Relaxed structures from a DFT study of the reaction MoO2Cl2 → MoO2Cl* + Cl* (dissociative adsorption) on bare amorphous HfO2

They can include metastable forms, forms that only their symmetry keeps from distorting, and reference structures, such as a clean host or a free molecule. Many lattices were held, and may come from another functional. Learned potentials proposed many of the starting structures, and made any amorphous part.

A slab (2 Cl, 6 H, 28 Hf, 1 Mo and 61 O atoms), relaxed in r2SCAN+rVV10 with the first 49 atoms held:
98
Lattice="11.0452 0 0 -0.3012 10.8186 0 0 0 27.5" pbc="T T F"
H 3.936 6.808 6
O 4.147 7.473 6.655
H 0.503 1.544 7.021
H 2.618 3.776 7.005
O 1.034 0.885 7.479
O 1.971 3.436 7.627
H 6.892 8.544 7.691
O 1.544 9.102 7.869
O 9.528 8.735 8.066
Hf 3.057 7.979 8.209
H 4.377 10.627 8.22
O 2.018 6.307 8.3
O 4.565 9.685 8.312
O 6.901 8.257 8.61
Hf -0.088 9.996 8.559
O 10.165 4.413 8.75
Hf 2.333 1.742 8.914
O 4.261 1.958 8.916
Hf 1.026 4.792 8.981
H 6.879 6.044 8.958
O 9.872 0.572 9.287
O 6.962 5.309 9.578
O 7.571 2.533 9.751
Hf 8.725 8.243 9.782
O 1.72 0.124 9.932
Hf 5.617 9.168 10.042
O 1.548 3.061 10.13
Hf 8.717 4.309 10.109
O 3.958 7.954 10.117
Hf 5.618 2.347 10.356
O 9.403 6.454 10.389
O 10.53 9.066 10.431
O 5.564 0.263 10.567
Hf 8.797 1.012 10.78
O 7.66 9.826 10.836
O 0.983 5.385 10.872
O 5.046 4.194 10.951
O 6.887 7.56 10.973
O 9.74 2.813 11.215
Hf 6.206 5.764 11.69
O 1.466 8.172 11.661
Hf 0.733 10.249 11.7
Hf -0.152 6.857 11.828
Hf 0.517 3.438 11.92
O 7.726 4.499 11.956
O 4.279 2.079 12.061
O 6.846 1.814 12.203
Hf 3.387 7.977 12.179
O 5.192 9.052 12.168
O 9.908 0.194 12.322
O 4.175 6.153 12.25
O 0.966 1.47 12.385
Hf 5.117 0.3 12.647
O 10.33 5.026 12.622
O 2.812 10.198 12.56
Hf 3.958 4.002 12.716
Hf 7.386 8.727 12.732
O 9.421 8.079 12.825
O 2.006 3.993 13.172
O 6.785 6.901 13.405
Hf 7.427 3.184 13.636
O 5.763 4.487 13.597
O 6.649 10.44 13.567
O 0.462 9.923 13.715
O 0.487 6.821 13.919
Hf 10.757 1.061 14.046
O 3.067 8.14 14.226
O -0.04 3.093 14.312
O 8.688 1.685 14.402
O 3.935 2.85 14.424
O 4.423 0.275 14.596
Hf 10.444 5.105 14.615
O 8.423 4.722 14.672
Hf 2.281 10.051 14.714
O 3.424 5.387 14.801
Hf 10.259 8.55 14.781
O 7.958 8.664 14.925
O 1.65 1.198 15.148
Hf 2.088 3.23 15.141
Hf 7.622 6.558 15.184
Hf 7.667 10.771 15.234
O 6.287 2.85 15.43
Hf 2.063 6.799 15.424
O 9.712 10.461 15.426
Hf 4.96 4.505 15.654
O 9.62 6.77 15.658
O 1.05 4.958 15.812
O 1.009 8.588 15.786
Hf 4.936 1.515 16.103
O 6.231 5.886 16.322
O 6.57 0.392 16.467
O 3.757 3.229 16.725
O 3.094 10.014 16.693
Cl 3.082 6.856 17.603
O 4.601 1.045 18.206
Mo 3.733 10.202 18.341
O 5.053 9.213 18.645
Cl 2.188 10.017 19.965

A slab (2 Cl, 6 H, 28 Hf, 1 Mo and 61 O atoms), relaxed in r2SCAN+rVV10 with the first 49 atoms held:
98
Lattice="11.0452 0 0 -0.3012 10.8186 0 0 0 27.5" pbc="T T F"
H 3.936 6.808 6
O 4.147 7.473 6.655
H 0.503 1.544 7.021
H 2.618 3.776 7.005
O 1.034 0.885 7.479
O 1.971 3.436 7.627
H 6.892 8.544 7.691
O 1.544 9.102 7.869
O 9.528 8.735 8.066
Hf 3.057 7.979 8.209
H 4.377 10.627 8.22
O 2.018 6.307 8.3
O 4.565 9.685 8.312
O 6.901 8.257 8.61
Hf -0.088 9.996 8.559
O 10.165 4.413 8.75
Hf 2.333 1.742 8.914
O 4.261 1.958 8.916
Hf 1.026 4.792 8.981
H 6.879 6.044 8.958
O 9.872 0.572 9.287
O 6.962 5.309 9.578
O 7.571 2.533 9.751
Hf 8.725 8.243 9.782
O 1.72 0.124 9.932
Hf 5.617 9.168 10.042
O 1.548 3.061 10.13
Hf 8.717 4.309 10.109
O 3.958 7.954 10.117
Hf 5.618 2.347 10.356
O 9.403 6.454 10.389
O 10.53 9.066 10.431
O 5.564 0.263 10.567
Hf 8.797 1.012 10.78
O 7.66 9.826 10.836
O 0.983 5.385 10.872
O 5.046 4.194 10.951
O 6.887 7.56 10.973
O 9.74 2.813 11.215
Hf 6.206 5.764 11.69
O 1.466 8.172 11.661
Hf 0.733 10.249 11.7
Hf -0.152 6.857 11.828
Hf 0.517 3.438 11.92
O 7.726 4.499 11.956
O 4.279 2.079 12.061
O 6.846 1.814 12.203
Hf 3.387 7.977 12.179
O 5.192 9.052 12.168
O 9.91 0.2 12.318
O 4.173 6.15 12.27
O 0.968 1.479 12.386
Hf 5.128 0.302 12.641
O 10.33 5.032 12.627
O 2.804 10.195 12.553
Hf 3.95 3.997 12.711
Hf 7.386 8.722 12.736
O 9.42 8.082 12.827
O 1.996 4.034 13.18
O 6.784 6.893 13.408
Hf 7.422 3.166 13.642
O 5.757 4.467 13.605
O 6.656 10.44 13.567
O 0.453 9.929 13.713
O 0.488 6.831 13.931
Hf 10.751 1.061 14.048
O 3.065 8.144 14.23
O -0.039 3.098 14.317
O 8.69 1.677 14.411
O 3.898 2.867 14.413
O 4.423 0.292 14.554
Hf 10.442 5.109 14.62
O 8.419 4.71 14.676
Hf 2.276 10.068 14.709
Hf 10.258 8.553 14.785
O 3.435 5.392 14.909
O 7.946 8.659 14.93
O 1.638 1.201 15.138
Hf 2.073 3.236 15.143
Hf 7.611 6.541 15.189
Hf 7.656 10.763 15.246
O 6.265 2.745 15.401
Hf 2.06 6.816 15.434
O 9.699 10.458 15.426
Hf 4.978 4.426 15.658
O 9.609 6.769 15.657
O 1.042 4.972 15.828
O 1.012 8.622 15.784
Hf 4.904 1.414 16.153
O 6.234 5.83 16.326
O 6.545 0.301 16.505
O 3.19 10.193 16.649
O 3.784 3.149 16.744
Cl 3.024 7.099 17.643
O 4.65 0.999 18.33
Mo 3.766 10.164 18.362
Cl 5.507 8.905 19.062
O 2.511 10.087 19.468

A slab (2 Cl, 6 H, 28 Hf, 1 Mo and 61 O atoms), relaxed in r2SCAN+rVV10 with the first 49 atoms held:
98
Lattice="11.0452 0 0 -0.3012 10.8186 0 0 0 27.5" pbc="T T F"
H 3.936 6.808 6
O 4.147 7.473 6.655
H 0.503 1.544 7.021
H 2.618 3.776 7.005
O 1.034 0.885 7.479
O 1.971 3.436 7.627
H 6.892 8.544 7.691
O 1.544 9.102 7.869
O 9.528 8.735 8.066
Hf 3.057 7.979 8.209
H 4.377 10.627 8.22
O 2.018 6.307 8.3
O 4.565 9.685 8.312
O 6.901 8.257 8.61
Hf -0.088 9.996 8.559
O 10.165 4.413 8.75
Hf 2.333 1.742 8.914
O 4.261 1.958 8.916
Hf 1.026 4.792 8.981
H 6.879 6.044 8.958
O 9.872 0.572 9.287
O 6.962 5.309 9.578
O 7.571 2.533 9.751
Hf 8.725 8.243 9.782
O 1.72 0.124 9.932
Hf 5.617 9.168 10.042
O 1.548 3.061 10.13
Hf 8.717 4.309 10.109
O 3.958 7.954 10.117
Hf 5.618 2.347 10.356
O 9.403 6.454 10.389
O 10.53 9.066 10.431
O 5.564 0.263 10.567
Hf 8.797 1.012 10.78
O 7.66 9.826 10.836
O 0.983 5.385 10.872
O 5.046 4.194 10.951
O 6.887 7.56 10.973
O 9.74 2.813 11.215
Hf 6.206 5.764 11.69
O 1.466 8.172 11.661
Hf 0.733 10.249 11.7
Hf -0.152 6.857 11.828
Hf 0.517 3.438 11.92
O 7.726 4.499 11.956
O 4.279 2.079 12.061
O 6.846 1.814 12.203
Hf 3.387 7.977 12.179
O 5.192 9.052 12.168
O 4.176 6.154 12.244
O 9.903 0.192 12.325
O 0.963 1.468 12.385
Hf 5.116 0.3 12.647
O 10.331 5.025 12.622
O 2.811 10.199 12.56
Hf 3.959 4.004 12.718
Hf 7.386 8.729 12.732
O 9.421 8.078 12.826
O 2.007 3.982 13.172
O 6.785 6.903 13.404
Hf 7.426 3.187 13.636
O 5.764 4.491 13.596
O 6.646 10.44 13.57
O 0.462 9.922 13.717
O 0.488 6.82 13.916
Hf 10.755 1.06 14.048
O 3.069 8.14 14.224
O -0.042 3.091 14.315
O 8.684 1.684 14.405
O 3.942 2.846 14.425
O 4.421 0.274 14.597
Hf 10.447 5.103 14.614
O 8.426 4.722 14.67
Hf 2.283 10.05 14.713
O 3.424 5.386 14.771
Hf 10.26 8.55 14.781
O 7.959 8.664 14.925
Hf 2.091 3.227 15.143
O 1.653 1.195 15.151
Hf 7.626 6.558 15.18
Hf 7.665 10.772 15.237
O 6.287 2.869 15.439
Hf 2.067 6.796 15.418
O 9.711 10.461 15.428
Hf 4.953 4.522 15.655
O 9.623 6.769 15.658
O 1.054 4.958 15.809
O 1.012 8.581 15.788
Hf 4.935 1.53 16.092
O 6.235 5.893 16.32
O 6.563 0.401 16.466
O 3.739 3.247 16.716
O 3.099 9.987 16.693
Cl 3.129 6.808 17.576
O 4.563 1.08 18.184
Mo 3.661 10.252 18.355
O 4.941 9.254 18.776
Cl 2.011 10.14 19.88

A slab (2 Cl, 6 H, 28 Hf, 1 Mo and 61 O atoms), relaxed in r2SCAN+rVV10 with the first 49 atoms held:
98
Lattice="11.0452 0 0 -0.3012 10.8186 0 0 0 27.5" pbc="T T F"
H 3.936 6.808 6
O 4.147 7.473 6.655
H 0.503 1.544 7.021
H 2.618 3.776 7.005
O 1.034 0.885 7.479
O 1.971 3.436 7.627
H 6.892 8.544 7.691
O 1.544 9.102 7.869
O 9.528 8.735 8.066
Hf 3.057 7.979 8.209
H 4.377 10.627 8.22
O 2.018 6.307 8.3
O 4.565 9.685 8.312
O 6.901 8.257 8.61
Hf -0.088 9.996 8.559
O 10.165 4.413 8.75
Hf 2.333 1.742 8.914
O 4.261 1.958 8.916
Hf 1.026 4.792 8.981
H 6.879 6.044 8.958
O 9.872 0.572 9.287
O 6.962 5.309 9.578
O 7.571 2.533 9.751
Hf 8.725 8.243 9.782
O 1.72 0.124 9.932
Hf 5.617 9.168 10.042
O 1.548 3.061 10.13
Hf 8.717 4.309 10.109
O 3.958 7.954 10.117
Hf 5.618 2.347 10.356
O 9.403 6.454 10.389
O 10.53 9.066 10.431
O 5.564 0.263 10.567
Hf 8.797 1.012 10.78
O 7.66 9.826 10.836
O 0.983 5.385 10.872
O 5.046 4.194 10.951
O 6.887 7.56 10.973
O 9.74 2.813 11.215
Hf 6.206 5.764 11.69
O 1.466 8.172 11.661
Hf 0.733 10.249 11.7
Hf -0.152 6.857 11.828
Hf 0.517 3.438 11.92
O 7.726 4.499 11.956
O 4.279 2.079 12.061
O 6.846 1.814 12.203
Hf 3.387 7.977 12.179
O 5.192 9.052 12.168
O 9.944 0.187 12.284
O 4.168 6.135 12.324
O 0.985 1.488 12.362
O 2.819 10.193 12.526
Hf 5.165 0.311 12.634
O 10.336 5.074 12.635
Hf 3.992 3.97 12.744
O 9.413 8.08 12.841
Hf 7.373 8.714 12.754
O 2.015 4.123 13.148
O 6.756 6.885 13.42
O 5.76 4.407 13.64
O 6.68 10.447 13.576
Hf 7.439 3.106 13.651
O 0.449 9.892 13.726
Hf 10.744 1.039 14.023
O 0.477 6.891 14.017
O -0.062 3.131 14.194
O 3.021 8.113 14.239
O 8.75 1.663 14.41
O 4.47 0.248 14.516
O 3.792 2.868 14.512
Hf 10.389 5.161 14.627
O 8.396 4.7 14.689
Hf 2.311 10.137 14.702
Hf 10.194 8.549 14.782
O 7.93 8.661 14.926
O 1.567 1.239 15.041
Hf 1.927 3.276 15.016
O 6.287 2.437 15.211
O 3.43 5.235 15.229
Hf 7.54 6.493 15.216
Hf 7.637 10.786 15.282
O 9.665 10.441 15.407
Hf 2.143 6.743 15.453
O 9.542 6.782 15.669
Hf 5.075 4.096 15.756
O 0.958 4.957 15.836
O 1.044 8.744 15.938
Hf 4.868 0.998 16.33
O 6.237 5.642 16.333
O 2.998 10.467 16.621
O 6.59 0.107 16.686
O 4.383 2.786 17.077
Cl 3.096 7.271 17.593
O 0.711 0.169 17.73
Mo 1.377 9.616 17.849
O 0.353 8.453 18.523
Cl 2.761 10.093 19.614

A slab (2 Cl, 6 H, 28 Hf, 1 Mo and 61 O atoms), relaxed in r2SCAN+rVV10 with the first 49 atoms held:
98
Lattice="11.0452 0 0 -0.3012 10.8186 0 0 0 27.5" pbc="T T F"
H 3.936 6.808 6
O 4.146 7.474 6.655
H 0.503 1.544 7.021
H 2.618 3.776 7.006
O 1.034 0.885 7.479
O 1.971 3.436 7.627
H 6.892 8.544 7.691
O 1.544 9.102 7.87
O 9.528 8.735 8.066
Hf 3.057 7.979 8.209
H 4.377 10.627 8.22
O 2.018 6.307 8.3
O 4.565 9.685 8.312
O 6.901 8.256 8.61
Hf -0.088 9.996 8.558
O 10.165 4.413 8.75
Hf 2.333 1.742 8.914
O 4.261 1.958 8.916
Hf 1.026 4.792 8.981
H 6.879 6.044 8.958
O 9.872 0.572 9.287
O 6.962 5.309 9.578
O 7.57 2.533 9.751
Hf 8.725 8.243 9.782
O 1.72 0.124 9.932
Hf 5.617 9.168 10.042
O 1.548 3.061 10.13
Hf 8.717 4.309 10.109
O 3.958 7.954 10.117
Hf 5.618 2.347 10.356
O 9.403 6.454 10.39
O 10.53 9.066 10.431
O 5.564 0.263 10.567
Hf 8.797 1.012 10.78
O 7.66 9.826 10.836
O 0.983 5.385 10.872
O 5.046 4.194 10.951
O 6.887 7.56 10.973
O 9.74 2.813 11.216
Hf 6.206 5.764 11.69
O 1.466 8.172 11.661
Hf 0.732 10.249 11.7
Hf -0.152 6.857 11.828
Hf 0.517 3.438 11.92
O 7.726 4.499 11.956
O 4.279 2.08 12.061
O 6.846 1.814 12.203
Hf 3.387 7.977 12.179
O 5.192 9.052 12.168
O 9.933 0.185 12.275
O 0.981 1.483 12.347
O 4.168 6.132 12.315
O 2.816 10.197 12.518
Hf 5.191 0.308 12.633
O 10.344 5.075 12.637
Hf 4.001 3.967 12.756
Hf 7.41 8.708 12.757
O 9.421 8.071 12.881
O 2.025 4.089 13.148
O 6.765 6.89 13.419
Hf 7.447 3.119 13.648
O 5.767 4.415 13.644
O 6.701 10.436 13.582
O 0.441 9.885 13.711
Hf 10.725 1.037 13.999
O 0.496 6.888 14.044
O -0.068 3.116 14.18
O 3.059 8.119 14.233
O 8.724 1.659 14.408
O 4.486 0.208 14.521
O 3.805 2.844 14.55
Hf 10.402 5.151 14.628
Hf 2.316 10.124 14.642
O 8.4 4.688 14.684
Hf 10.237 8.556 14.903
O 1.565 1.216 15.013
Hf 1.92 3.241 15.009
O 7.938 8.659 14.973
O 3.462 5.267 15.143
O 6.273 2.48 15.225
Hf 7.561 6.505 15.211
Hf 7.644 10.768 15.298
Hf 2.156 6.739 15.443
O 9.678 10.48 15.386
O 9.55 6.739 15.651
Hf 5.073 4.176 15.76
O 0.986 4.925 15.819
O 1.135 8.812 15.877
Hf 4.903 1.132 16.255
O 6.251 5.687 16.347
O 6.57 0.172 16.672
O 2.929 10.57 16.662
O 4.397 2.869 17.093
Cl 2.896 7.116 17.666
Mo 1.332 9.997 17.701
O 0.862 0.673 17.801
Cl 10.293 8.732 17.888
O 1.945 9.696 19.232

A slab (2 Cl, 6 H, 28 Hf, 1 Mo and 61 O atoms), relaxed in r2SCAN+rVV10 with the first 49 atoms held:
98
Lattice="11.0452 0 0 -0.3012 10.8186 0 0 0 27.5" pbc="T T F"
H 3.936 6.808 6
O 4.147 7.473 6.655
H 0.503 1.544 7.021
H 2.618 3.776 7.005
O 1.034 0.885 7.479
O 1.971 3.436 7.627
H 6.892 8.544 7.691
O 1.544 9.102 7.869
O 9.528 8.735 8.066
Hf 3.057 7.979 8.209
H 4.377 10.627 8.22
O 2.018 6.307 8.3
O 4.565 9.685 8.312
O 6.901 8.257 8.61
Hf -0.088 9.996 8.559
O 10.165 4.413 8.75
Hf 2.333 1.742 8.914
O 4.261 1.958 8.916
Hf 1.026 4.792 8.981
H 6.879 6.044 8.958
O 9.872 0.572 9.287
O 6.962 5.309 9.578
O 7.571 2.533 9.751
Hf 8.725 8.243 9.782
O 1.72 0.124 9.932
Hf 5.617 9.168 10.042
O 1.548 3.061 10.13
Hf 8.717 4.309 10.109
O 3.958 7.954 10.117
Hf 5.618 2.347 10.356
O 9.403 6.454 10.389
O 10.53 9.066 10.431
O 5.564 0.263 10.567
Hf 8.797 1.012 10.78
O 7.66 9.826 10.836
O 0.983 5.385 10.872
O 5.046 4.194 10.951
O 6.887 7.56 10.973
O 9.74 2.813 11.215
Hf 6.206 5.764 11.69
O 1.466 8.172 11.661
Hf 0.733 10.249 11.7
Hf -0.152 6.857 11.828
Hf 0.517 3.438 11.92
O 7.726 4.499 11.956
O 4.279 2.079 12.061
O 6.846 1.814 12.203
Hf 3.387 7.977 12.179
O 5.192 9.052 12.168
O 9.97 0.197 12.271
O 4.174 6.134 12.325
O 1.013 1.501 12.414
Hf 5.159 0.299 12.648
O 10.306 5.038 12.6
O 2.808 10.185 12.561
Hf 7.381 8.715 12.743
Hf 3.988 3.951 12.771
O 9.404 8.1 12.816
O 2.028 4.121 13.132
O 6.766 6.885 13.409
O 6.698 10.463 13.548
Hf 7.48 3.14 13.6
O 5.761 4.416 13.648
O 0.479 9.933 13.711
O 0.443 6.884 13.911
Hf 10.758 1.062 14.024
O 3.077 8.102 14.247
O -0.029 3.147 14.264
O 8.77 1.676 14.369
O 4.496 0.1 14.559
O 3.799 2.809 14.624
Hf 10.373 5.183 14.588
O 8.38 4.726 14.692
Hf 2.298 10.037 14.712
Hf 10.263 8.545 14.768
O 7.913 8.672 14.922
Hf 1.924 3.383 15.129
O 1.536 1.161 15.203
O 6.33 2.495 15.158
O 3.378 5.181 15.237
Hf 7.557 6.548 15.207
Hf 7.686 10.773 15.242
O 9.693 10.444 15.372
Hf 2.091 6.814 15.511
O 9.556 6.804 15.653
Hf 5.084 4.226 15.761
O 0.921 5.11 15.8
O 1.037 8.642 15.786
Hf 5.066 1.226 16.166
O 6.229 5.758 16.34
O 3.237 0.087 16.723
O 6.67 0.194 16.655
O 1.639 2.836 17.147
O 4.642 2.89 17.153
Mo 1.859 1.104 17.475
O 0.383 0.334 17.644
Cl 3.036 7.191 17.646
Cl 2.663 1.124 19.579

A slab (2 Cl, 6 H, 28 Hf, 1 Mo and 61 O atoms), relaxed in r2SCAN+rVV10 with the first 49 atoms held:
98
Lattice="11.0452 0 0 -0.3012 10.8186 0 0 0 27.5" pbc="T T F"
H 3.936 6.808 6
O 4.147 7.473 6.655
H 0.503 1.544 7.021
H 2.618 3.776 7.005
O 1.034 0.885 7.479
O 1.971 3.436 7.627
H 6.892 8.544 7.691
O 1.544 9.102 7.869
O 9.528 8.735 8.066
Hf 3.057 7.979 8.209
H 4.377 10.627 8.22
O 2.018 6.307 8.3
O 4.565 9.685 8.312
O 6.901 8.257 8.61
Hf -0.088 9.996 8.559
O 10.165 4.413 8.75
Hf 2.333 1.742 8.914
O 4.261 1.958 8.916
Hf 1.026 4.792 8.981
H 6.879 6.044 8.958
O 9.872 0.572 9.287
O 6.962 5.309 9.578
O 7.571 2.533 9.751
Hf 8.725 8.243 9.782
O 1.72 0.124 9.932
Hf 5.617 9.168 10.042
O 1.548 3.061 10.13
Hf 8.717 4.309 10.109
O 3.958 7.954 10.117
Hf 5.618 2.347 10.356
O 9.403 6.454 10.389
O 10.53 9.066 10.431
O 5.564 0.263 10.567
Hf 8.797 1.012 10.78
O 7.66 9.826 10.836
O 0.983 5.385 10.872
O 5.046 4.194 10.951
O 6.887 7.56 10.973
O 9.74 2.813 11.215
Hf 6.206 5.764 11.69
O 1.466 8.172 11.661
Hf 0.733 10.249 11.7
Hf -0.152 6.857 11.828
Hf 0.517 3.438 11.92
O 7.726 4.499 11.956
O 4.279 2.079 12.061
O 6.846 1.814 12.203
Hf 3.387 7.977 12.179
O 5.192 9.052 12.168
O 9.951 0.182 12.275
O 4.171 6.133 12.319
O 0.991 1.489 12.374
O 10.317 5.041 12.608
O 2.803 10.2 12.574
Hf 5.145 0.295 12.659
Hf 7.386 8.719 12.739
Hf 3.999 3.956 12.779
O 9.408 8.084 12.821
O 2.038 4.079 13.142
O 6.77 6.893 13.408
Hf 7.501 3.145 13.59
O 5.777 4.429 13.641
O 6.683 10.456 13.562
O 0.467 9.91 13.694
O 0.464 6.876 13.926
Hf 10.764 1.052 14.01
O -0.034 3.132 14.25
O 3.072 8.113 14.237
O 8.772 1.669 14.368
O 4.476 0.116 14.595
O 3.831 2.813 14.647
Hf 10.398 5.173 14.597
O 8.401 4.729 14.689
Hf 2.266 10.081 14.712
Hf 10.275 8.543 14.773
O 7.939 8.672 14.919
O 1.552 1.154 15.1
Hf 1.929 3.306 15.121
O 6.363 2.543 15.161
O 3.416 5.217 15.195
Hf 7.586 6.553 15.196
Hf 7.705 10.77 15.238
O 9.714 10.445 15.39
Hf 2.109 6.804 15.485
O 9.583 6.799 15.665
Hf 5.105 4.271 15.759
O 0.954 5.057 15.794
O 1.052 8.669 15.789
Hf 5.115 1.284 16.157
O 6.256 5.794 16.343
O 6.707 0.233 16.652
O 3.313 0.22 16.88
O 1.823 2.834 17.203
O 4.708 2.938 17.169
Cl 3.015 7.179 17.643
Mo 2.118 1.213 17.835
Cl 0.188 0.152 18.237
O 2.789 1.424 19.347

A slab (2 Cl, 6 H, 28 Hf, 1 Mo and 61 O atoms), relaxed in r2SCAN+rVV10 with the first 49 atoms held:
98
Lattice="11.0452 0 0 -0.3012 10.8186 0 0 0 27.5" pbc="T T F"
H 3.936 6.808 6
O 4.146 7.474 6.655
H 0.503 1.544 7.021
H 2.618 3.776 7.006
O 1.034 0.885 7.479
O 1.971 3.436 7.627
H 6.892 8.544 7.691
O 1.544 9.102 7.87
O 9.528 8.735 8.066
Hf 3.057 7.979 8.209
H 4.377 10.627 8.22
O 2.018 6.307 8.3
O 4.565 9.685 8.312
O 6.901 8.256 8.61
Hf -0.088 9.996 8.558
O 10.165 4.413 8.75
Hf 2.333 1.742 8.914
O 4.261 1.958 8.916
Hf 1.026 4.792 8.981
H 6.879 6.044 8.958
O 9.872 0.572 9.287
O 6.962 5.309 9.578
O 7.57 2.533 9.751
Hf 8.725 8.243 9.782
O 1.72 0.124 9.932
Hf 5.617 9.168 10.042
O 1.548 3.061 10.13
Hf 8.717 4.309 10.109
O 3.958 7.954 10.117
Hf 5.618 2.347 10.356
O 9.403 6.454 10.39
O 10.53 9.066 10.431
O 5.564 0.263 10.567
Hf 8.797 1.012 10.78
O 7.66 9.826 10.836
O 0.983 5.385 10.872
O 5.046 4.194 10.951
O 6.887 7.56 10.973
O 9.74 2.813 11.216
Hf 6.206 5.764 11.69
O 1.466 8.172 11.661
Hf 0.732 10.249 11.7
Hf -0.152 6.857 11.828
Hf 0.517 3.438 11.92
O 7.726 4.499 11.956
O 4.279 2.08 12.061
O 6.846 1.814 12.203
Hf 3.387 7.977 12.179
O 5.192 9.052 12.168
O 9.97 0.197 12.271
O 4.173 6.134 12.325
O 1.012 1.5 12.414
Hf 5.157 0.299 12.649
O 10.307 5.038 12.6
O 2.808 10.185 12.561
Hf 7.381 8.716 12.742
Hf 3.988 3.952 12.771
O 9.405 8.1 12.816
O 2.028 4.12 13.132
O 6.766 6.885 13.409
O 6.697 10.463 13.549
Hf 7.48 3.14 13.6
O 5.761 4.417 13.648
O 0.48 9.934 13.711
O 0.444 6.884 13.912
Hf 10.757 1.062 14.024
O 3.076 8.103 14.245
O -0.03 3.146 14.262
O 8.768 1.675 14.369
O 4.495 0.101 14.56
O 3.799 2.809 14.625
Hf 10.374 5.183 14.588
O 8.381 4.727 14.691
Hf 2.297 10.037 14.713
Hf 10.264 8.545 14.768
O 7.913 8.672 14.921
Hf 1.923 3.38 15.128
O 1.535 1.163 15.203
O 6.331 2.496 15.159
O 3.38 5.184 15.236
Hf 7.558 6.548 15.207
Hf 7.686 10.773 15.242
O 9.694 10.444 15.372
Hf 2.093 6.813 15.51
O 9.557 6.804 15.653
Hf 5.084 4.227 15.762
O 0.922 5.108 15.8
O 1.036 8.643 15.787
Hf 5.067 1.228 16.166
O 6.231 5.758 16.341
O 3.236 0.09 16.726
O 6.67 0.195 16.654
O 1.64 2.837 17.149
O 4.643 2.891 17.154
Mo 1.86 1.106 17.479
O 0.384 0.334 17.644
Cl 3.05 7.205 17.637
Cl 2.661 1.127 19.584
